Relaxed surfaces of MoU2 (P6/mmm)

Miller indices refer to the conventional cell with roughly a = 4.7 Å, c = 2.7 Å. A slab's termination, or an adsorbate's site, needn't be the most stable one. Unless it was free, the lattice is the bulk crystal's, which may come from another functional.

A (0001) slab (12 Mo and 24 U atoms), relaxed in LDA with the first 14 atoms held:
36
Lattice="4.7378 0 0 0 8.2062 0 0 0 31.4314" pbc="T T F"
Mo 0 0 13.047
Mo 2.369 4.103 13.047
U 2.369 1.368 14.381
U 0 2.735 14.381
U 0 5.471 14.381
U 2.369 6.838 14.381
Mo 0 0 15.716
Mo 2.369 4.103 15.716
U 2.369 1.368 17.05
U 0 2.735 17.05
U 0 5.471 17.05
U 2.369 6.838 17.05
Mo 0 0 18.384
Mo 2.369 4.103 18.384
Mo 0 0 8.059
U 2.369 1.333 8.962
U 2.369 6.873 8.962
U 0 2.75 9.075
U 0 5.456 9.075
Mo 2.369 4.103 10.172
Mo 0 0 10.511
U 2.369 1.386 11.657
U 0 2.749 11.688
U 0 5.457 11.688
U 2.369 6.82 11.657
U 2.369 1.354 19.744
U 2.369 6.852 19.744
U 0 2.717 19.775
U 0 5.489 19.775
Mo 2.369 4.103 20.921
Mo 0 0 21.259
U 2.369 1.353 22.356
U 2.369 6.853 22.356
U 0 2.77 22.469
U 0 5.436 22.469
Mo 2.369 4.103 23.372

A (0001) slab (6 Mo and 12 U atoms), relaxed in LDA with the first 6 atoms held:
18
Lattice="4.7378 0 0 -2.3689 4.1031 0 0 0 30.0971" pbc="T T F"
U 2.369 1.368 13.047
U 0 2.735 13.047
Mo 0 0 14.381
U 2.369 1.368 15.716
U 0 2.735 15.716
Mo 0 0 17.05
U 2.369 1.368 7.767
U 0 2.735 7.767
Mo 0 0 8.702
U 2.369 1.368 10.339
U 0 2.735 10.339
Mo 0 0 11.565
U 2.369 1.368 18.447
U 0 2.735 18.447
Mo 0 0 19.622
U 2.369 1.368 21.161
U 0 2.735 21.161
Mo 0 0 22.112

A (10-11) slab (7 Mo and 14 U atoms), relaxed in LDA with the first 9 atoms held:
21
Lattice="4.7378 0 0 2.3689 4.8945 0 0 0 29.588" pbc="T T F"
U 2.369 2.491 12.184
Mo 4.738 4.365 12.557
U 4.738 1.344 12.93
U 2.369 3.946 14.421
Mo 2.369 0.925 14.794
U 4.738 2.799 15.167
U 4.738 0.506 16.658
Mo 2.369 2.38 17.031
U 4.738 4.254 17.404
U 4.738 4.461 7.775
Mo 4.738 1.618 8.118
U 2.369 3.265 8.385
U 2.369 1.002 9.874
Mo 4.738 2.907 10.383
U 2.369 4.727 10.623
U 4.738 2.018 18.965
Mo 2.369 3.838 19.205
U 2.369 0.848 19.714
U 4.738 3.48 21.203
Mo 4.738 0.232 21.47
U 2.369 2.284 21.813

A (11-22) slab (10 Mo and 20 U atoms), relaxed in LDA with the first 12 atoms held:
30
Lattice="5.4377 0 0 0 8.2062 0 0 0 25.883" pbc="T T F"
U 1.964 2.735 11.198
Mo 4.683 4.103 11.198
U 1.964 5.471 11.198
Mo 2.619 0 12.36
U 5.338 1.368 12.36
U 5.338 6.838 12.36
U 3.274 2.735 13.523
Mo 0.555 4.103 13.523
U 3.274 5.471 13.523
Mo 3.929 0 14.685
U 1.21 1.368 14.685
U 1.21 6.838 14.685
U 2.672 1.54 7.852
U 2.672 6.666 7.852
Mo 0.226 0 7.955
U 0.642 2.769 8.846
Mo 3.43 4.103 8.774
U 0.642 5.437 8.846
U 4.04 1.384 9.971
U 4.04 6.823 9.971
Mo 1.363 0 10.135
Mo 1.811 4.103 15.748
U 4.572 2.72 15.912
U 4.572 5.487 15.912
U 2.532 1.334 17.037
U 2.532 6.872 17.037
Mo 5.182 0 17.109
Mo 2.949 4.103 17.928
U 0.502 2.563 18.031
U 0.502 5.643 18.031

A (10-12) slab (20 Mo and 40 U atoms), relaxed in LDA with the first 22 atoms held:
60
Lattice="8.6292 0 0 0 9.4757 0 0 0 28.1087" pbc="T T F"
U 8.566 2.369 11.94
U 8.566 7.107 11.94
U 7.266 0 12.363
U 7.266 4.738 12.363
Mo 1.651 0 12.785
Mo 1.651 4.738 12.785
U 4.664 0 13.208
U 4.664 4.738 13.208
U 3.364 2.369 13.631
U 3.364 7.107 13.631
Mo 6.378 2.369 14.054
Mo 6.378 7.107 14.054
U 0.762 2.369 14.477
U 0.762 7.107 14.477
U 8.091 0 14.9
U 8.091 4.738 14.9
Mo 2.476 0 15.323
Mo 2.476 4.738 15.323
U 5.49 0 15.746
U 5.49 4.738 15.746
U 4.189 2.369 16.169
U 4.189 7.107 16.169
Mo 0.161 0 8.06
U 2.999 0 8.266
U 3.073 4.738 8.337
U 1.75 2.423 8.627
U 1.75 7.053 8.627
Mo 4.88 2.368 9.019
Mo 4.88 7.107 9.019
U 7.724 2.371 9.382
U 7.724 7.104 9.382
U 6.398 0 9.649
U 6.389 4.738 9.745
Mo 0.744 4.738 10.101
Mo 0.847 0 10.388
U 3.861 0 10.641
U 3.84 4.738 10.708
U 2.532 2.375 11.085
U 2.532 7.101 11.085
Mo 5.577 2.361 11.563
Mo 5.577 7.115 11.563
Mo 7.179 2.361 16.545
Mo 7.179 7.115 16.545
U 1.595 2.375 17.024
U 1.595 7.101 17.024
U 0.286 4.738 17.401
U 0.265 0 17.468
Mo 3.28 0 17.721
Mo 3.382 4.738 18.007
U 6.367 4.738 18.364
U 6.357 0 18.46
U 5.031 2.371 18.727
U 5.031 7.104 18.727
Mo 7.875 2.368 19.09
Mo 7.875 7.107 19.09
U 2.376 2.423 19.482
U 2.376 7.053 19.482
U 1.127 0 19.843
U 1.054 4.738 19.772
Mo 3.966 0 20.049
